Relaxed structures: amorphous Si75Y17Ca8 oxynitride with 75% N

A learned potential made each cell by melting and quenching, and DFT then relaxed it at 0 K.

A cell of the glass, with its volume free (Ca4N43O14Si32Y7), relaxed in r2SCAN+rVV10:
100
Lattice="10.847 0 0 0 10.847 0 0 0 10.847" pbc="T T T"
N 8.609 5.134 0.085
N 10.05 1.202 0.221
Si 4.332 3.725 0.318
Si 6.926 5.395 0.268
Si 6.487 10.505 0.389
N 10.285 9.37 0.61
Si 4.257 0.67 0.723
N 5.985 4.053 0.792
N 1.141 2.618 1.049
N 0.378 5.265 0.963
N 7.255 9.128 1.072
Si 9.637 4.809 1.41
Si 8.917 8.975 1.387
O 6.576 6.496 1.48
N 5.848 0.679 1.615
O 9.32 3.131 1.624
Si 1.591 4.257 1.555
Si 10.509 1.943 1.714
N 3.313 4.147 1.688
N 3.351 0.37 2.173
Si 6.896 7.903 2.281
Ca 1.205 10.006 2.252
Ca 7.029 2.551 2.384
Y 4.812 5.602 2.661
N 8.617 8.006 2.747
N 9.106 5.309 2.919
Si 4.908 0.577 3.055
N 10.829 1.235 3.201
Y 2.6 2.237 3.206
O 1.357 4.129 3.261
N 5.645 7.778 3.398
N 4.964 2.183 3.547
O 8.11 0.965 3.655
Si 9.439 6.8 3.668
O 0.13 7.268 3.801
N 2.735 6.409 3.91
N 6.531 4.453 4.098
O 1.852 9.133 4.196
Si 8.338 4.567 4.307
Si 9.54 1.461 4.376
Si 2.298 4.894 4.432
N 5.128 10.481 4.425
Si 1.62 7.542 4.52
Si 5.267 8.833 4.679
N 9.098 3.145 4.843
Si 5.372 3.273 4.764
N 3.737 3.989 4.981
N 8.621 6.24 5.098
O 2.435 1.712 5.487
Ca 6.235 6.338 5.493
Y 7.065 0.597 5.55
O 4.052 8.387 5.658
O 6.593 8.649 5.68
Y 2.91 10.372 5.703
N 9.606 0.567 5.839
N 1.448 4.347 5.885
N 5.972 2.514 6.127
Si 2.723 3.156 6.202
N 1.414 7.235 6.237
N 9.842 8.485 6.575
Si 9.086 6.878 6.672
Si 0.959 5.678 6.87
Si 9.47 10.145 6.953
Y 9.709 3.254 7.072
N 10.142 5.656 7.279
Si 0.567 8.372 7.31
N 1.372 9.872 7.26
O 5.259 5.794 7.392
Si 6.789 8.655 7.368
N 7.675 10.102 7.377
Si 6.698 2.882 7.606
N 7.605 7.114 7.554
Ca 3.583 7.276 7.717
N 8.042 1.86 7.939
N 3.083 3.021 7.883
N 7.518 4.325 8.005
Si 6.659 5.782 8.239
N 5.405 8.745 8.246
N 3.677 0.324 8.29
N 1.839 5.594 8.305
Si 8.05 0.318 8.691
O 5.596 2.433 8.731
Si 2.109 10.396 8.684
N 9.682 10.558 8.691
Si 2.896 4.466 8.78
O 0.374 7.833 8.823
Si 4.077 1.914 8.852
Si 4.449 9.743 9.105
N 10.713 3.191 9.241
O 2.929 9.042 9.273
Y 10.734 5.856 9.611
O 6.39 6.152 9.794
N 1.229 0.387 9.888
N 3.834 4.807 10.012
Y 8.467 2.829 10.084
N 7.441 0.531 10.211
Si 10.433 10.582 10.216
Si 0.591 2.055 10.272
N 3.913 2.058 10.602
N 4.881 10.195 10.653

A cell of the glass, with its volume free (Ca4N43O14Si32Y7), relaxed in r2SCAN+rVV10:
100
Lattice="10.7649 0 0 0 10.7649 0 0 0 10.7649" pbc="T T T"
Si 2.162 3.671 0.138
N 5.895 4.785 0.121
N 5.473 0.065 0.231
O 5.219 7.068 0.159
Si 1.505 8.259 0.206
N 10.618 7.366 0.364
Si 6.685 6.254 0.474
Si 0.969 0.62 0.634
N 8.394 8.967 0.73
Si 8.698 10.612 0.685
N 3.353 4.823 0.84
Si 0.064 5.655 0.866
N 1.601 2.411 1.249
N 1.779 9.866 1.158
N 10.134 0.527 1.257
N 6.031 2.619 1.4
O 9.406 5.132 1.549
N 2.425 7.483 1.454
Si 5.825 0.992 1.567
Ca 5.875 8.771 1.612
Ca 8.91 2.683 1.67
O 7.611 0.562 1.883
Si 2.683 5.905 2.033
N 6.914 6.338 2.106
N 1.122 5.16 2.214
Si 2.352 8.872 2.516
Y 5.518 4.54 2.569
Si 1.201 3.438 2.723
Si 8.336 5.657 2.768
Ca 9.637 8.615 2.79
N 5.515 0.473 3.185
O 10.509 2.849 3.165
O 7.753 4.172 3.313
N 3.755 5.963 3.338
N 3.941 8.867 3.371
N 7.376 9.177 3.443
Si 7.238 0.072 3.559
N 1.18 8.932 3.685
Ca 0.804 0.72 3.833
N 9.114 6.64 3.825
N 2.195 3.422 4.081
Si 4.177 7.306 4.289
Si 4.492 10.301 4.256
O 5.794 7.231 4.63
N 8.136 0.906 4.663
Y 9.021 3.048 4.859
Si 6.734 8.579 4.854
N 3.255 0.404 5.044
O 10.055 9.801 4.981
Y 1.595 5.53 5.257
Si 0.636 8.781 5.26
Si 9.547 6.409 5.413
N 5.574 9.737 5.461
O 10.452 1.527 5.64
O 10.092 4.821 5.615
O 3.262 7.141 5.649
Si 9.334 0.311 5.748
Y 3.3 2.563 5.662
N 0.157 7.289 5.863
O 7.814 8.669 6.1
N 8.221 6.315 6.546
N 1.485 9.53 6.533
Si 2.757 10.568 6.56
N 7.678 3.198 6.77
N 4.606 3.611 7.172
Si 8.239 4.795 7.236
Si 5.516 9.512 7.172
N 9.191 0.12 7.435
O 2.397 1.249 7.364
N 1.848 4.714 7.423
Si 7.5 7.635 7.388
O 3.919 9.855 7.505
N 5.834 7.91 7.651
Si 6.194 3.454 7.816
Y 3.394 7.514 7.895
Si 3.354 4.241 8.221
N 6.455 10.522 8.161
O 0.417 2.745 8.362
N 9.577 4.744 8.41
N 6.981 4.89 8.441
Y 0.313 9.426 8.359
Si 8.111 10.13 8.478
Y 9.052 2.156 8.557
Si 0.519 4.432 8.573
N 8.644 8.46 8.702
Si 1.735 1.791 8.798
N 3.876 5.635 8.975
N 6.092 2.33 9.219
N 2.799 3.004 9.43
N 1.853 8.256 9.356
Si 6.259 0.639 9.619
Si 8.282 4.892 9.589
N 1.036 0.577 9.69
N 8.098 0.419 9.911
N 0.777 4.676 10.324
N 8.096 6.409 10.339
N 8.223 3.43 10.434
Si 8.996 7.846 10.41
Si 4.44 5.599 10.49
Si 6.521 3.218 10.656

A cell of the glass, with its volume free (Ca3N43O15Si33Y7), relaxed in r2SCAN+rVV10:
101
Lattice="10.7498 0 0 0 10.7498 0 0 0 10.7498" pbc="T T T"
Si 8.035 6.838 0.139
N 5.607 1.936 0.222
N 9.169 0.084 0.448
N 6.336 6.792 0.357
Ca 1.915 6.188 0.471
N 9.449 2.99 0.564
N 3.181 8.596 0.599
N 8.991 5.596 0.717
O 2.967 1.479 0.942
O 8.536 8.21 0.968
Si 1.604 0.476 1.293
Si 9.406 1.529 1.323
Si 8.111 9.776 1.258
N 6.482 10.209 1.297
N 6.025 4.207 1.542
Si 6.386 1.108 1.618
N 1.551 3.962 1.605
Si 5.644 5.839 1.58
N 0.34 1.472 1.748
O 3.826 5.783 1.755
O 1.058 7.735 2.067
Y 3.745 3.413 2.174
Si 2.484 8.611 2.206
N 8.005 1.491 2.457
N 2.161 10.263 2.537
Ca 8.371 3.973 2.601
O 5.282 1.626 2.745
Si 0.919 2.813 2.741
O 8.685 9.747 2.865
Y 9.79 7.717 2.951
N 5.608 6.392 3.202
Si 3.913 6.452 3.336
N 2.397 2.161 3.49
N 3.418 8.014 3.491
Si 8.129 0.271 3.83
Si 2.525 0.507 3.863
N 10.455 3.012 3.919
Si 5.351 1.119 4.321
N 6.62 0.078 4.539
O 4.029 0.151 4.456
N 7.498 4.73 4.503
O 3.398 5.289 4.477
Si 6.57 6.133 4.582
N 7.494 7.551 4.584
Y 5.309 8.797 4.872
O 1.459 0.134 4.988
N 10.038 8.23 5.019
N 9.357 0.44 5.061
O 5.065 2.537 5.099
Si 10.024 2.07 5.259
Ca 2.13 3.404 5.431
Si 8.641 7.516 5.805
N 5.453 6.354 5.925
Si 9.801 9.65 5.938
Si 7.988 4.427 6.054
Si 3.959 5.631 6.102
N 9.076 3.096 6.377
Si 1.289 0.462 6.565
N 0.496 1.985 6.566
Si 5.309 3.005 6.677
N 0.781 4.668 6.691
N 8.65 5.955 6.711
O 4.187 9.013 6.652
N 8.549 8.846 6.949
N 3.939 4.081 7.022
N 2.842 6.577 6.988
N 0.384 9.866 7.008
O 2.788 0.638 7.118
N 6.705 3.867 7.051
Si 10.513 3.509 7.281
N 5.424 1.576 7.614
Si 1.505 5.743 7.75
Si 3.542 7.996 7.706
N 0.257 6.917 8.129
Si 3.945 0.98 8.158
Si 9.522 6.04 8.213
Si 0.551 8.615 8.209
Y 7.64 2.167 8.273
Y 6.185 5.801 8.439
O 4.733 7.538 8.748
N 2.217 8.674 8.663
Si 8.462 8.716 8.653
Si 3.497 4.001 8.814
N 9.842 4.373 8.845
O 10.221 1.353 9.137
N 8.324 6.989 9.145
N 3.267 2.296 9.189
N 2.054 4.853 9.157
N 10.033 9.165 9.257
O 7.257 9.483 9.369
N 3.973 10.641 9.594
N 7.352 3.888 9.746
N 4.783 4.478 9.763
Si 10.324 10.685 9.936
Si 2.59 9.546 10.07
Y 0.87 3.034 10.345
Si 8.872 4.243 10.404
Si 4.048 1.405 10.462
Y 5.436 8.834 10.469
N 1.236 10.529 10.544
Si 5.955 3.673 10.679

A cell of the glass, with its volume free (Ca4N43O14Si32Y7), relaxed in r2SCAN+rVV10:
100
Lattice="10.8562 0 0 0 10.8562 0 0 0 10.8562" pbc="T T T"
N 1.42 4.473 0.049
N 9.476 4.42 0.143
N 8.131 7.391 0.128
N 5.714 7.665 0.306
N 3.97 4.197 0.629
Si 2.718 5.434 0.608
N 3.745 9.726 0.739
N 0.114 6.772 0.768
Si 4.069 8.055 0.81
Si 0.039 5.051 0.885
O 1.882 0.996 1.014
Si 8.352 3.489 1.023
N 9.617 10.767 0.964
N 6.87 4.274 1.348
Si 10.612 9.386 1.268
Si 7.086 7.943 1.365
Si 2.478 10.442 1.614
Ca 7.61 0.782 1.743
N 1.214 9.426 2.063
N 7.175 9.376 2.264
N 8.829 2.647 2.407
Si 3.967 4.195 2.353
N 2.647 5.531 2.408
Ca 10.802 1.241 2.511
N 10.672 4.913 2.546
O 9.729 8.481 2.45
O 7.066 6.842 2.609
O 4.193 7.823 2.571
Si 6.672 5.23 2.706
Y 0.561 6.991 3.064
N 5.042 5.297 3.181
Si 8.608 9.399 3.246
O 2.835 0.373 3.301
N 4.05 2.828 3.29
Si 3.768 6.408 3.329
O 9.15 0.034 3.623
N 1.197 2.722 3.907
Si 0.285 4.138 3.917
Si 2.72 2.129 3.967
Si 8.426 3.152 3.966
N 7.558 4.66 4.051
Y 6.002 8.431 4.166
N 8.128 8.834 4.749
O 7.575 1.984 4.768
O 9.809 3.455 4.822
Si 3.311 10.717 4.837
N 3.199 6.749 4.916
N 0.688 5.383 5.002
N 4.943 10.323 5.024
Ca 5.589 2.915 5.184
O 10.674 8.419 5.401
N 2.328 9.461 5.419
N 3.102 1.449 5.543
Si 7.541 5.557 5.544
N 6.322 6.766 5.717
Y 8.528 0.193 5.804
Si 1.897 5.958 5.939
O 8.923 6.427 5.852
Si 9.098 8.066 5.925
Si 3.16 8.085 6.001
Si 0.986 8.954 6.451
O 10.469 1.106 6.599
N 7.217 4.242 6.601
Y 0.278 3.32 6.718
Si 5.128 10.144 6.715
N 1.805 7.432 6.917
N 4.527 8.47 6.923
N 2.283 4.726 7.04
Si 5.636 7.213 7.187
Si 3.234 1.613 7.282
N 8.97 9.016 7.285
N 6.641 10.423 7.336
O 4.055 0.194 7.644
Si 3.799 4.476 7.564
N 4.346 2.926 7.713
Si 0.445 0.547 7.943
Si 6.566 4.9 7.909
N 4.997 5.652 7.881
N 0.902 9.782 7.887
N 1.74 1.733 8.136
Si 7.595 9.271 8.155
N 9.568 3.534 8.442
N 6.633 7.825 8.478
N 9.994 6.415 9.1
N 10.052 0.816 9.204
Y 1.297 7.637 9.33
Si 9.204 4.956 9.367
N 7.298 5.279 9.368
Si 9.18 2.259 9.459
O 7.918 9.977 9.657
Ca 5.124 10.521 9.83
Si 6.828 6.976 9.956
Si 9.461 10.355 10.187
O 4.579 1.635 10.408
N 10.431 8.912 10.393
Y 2.522 2.453 10.453
Y 5.775 3.367 10.454
N 7.933 2.28 10.597
Si 9.767 7.287 10.559
N 3.012 7.001 10.828
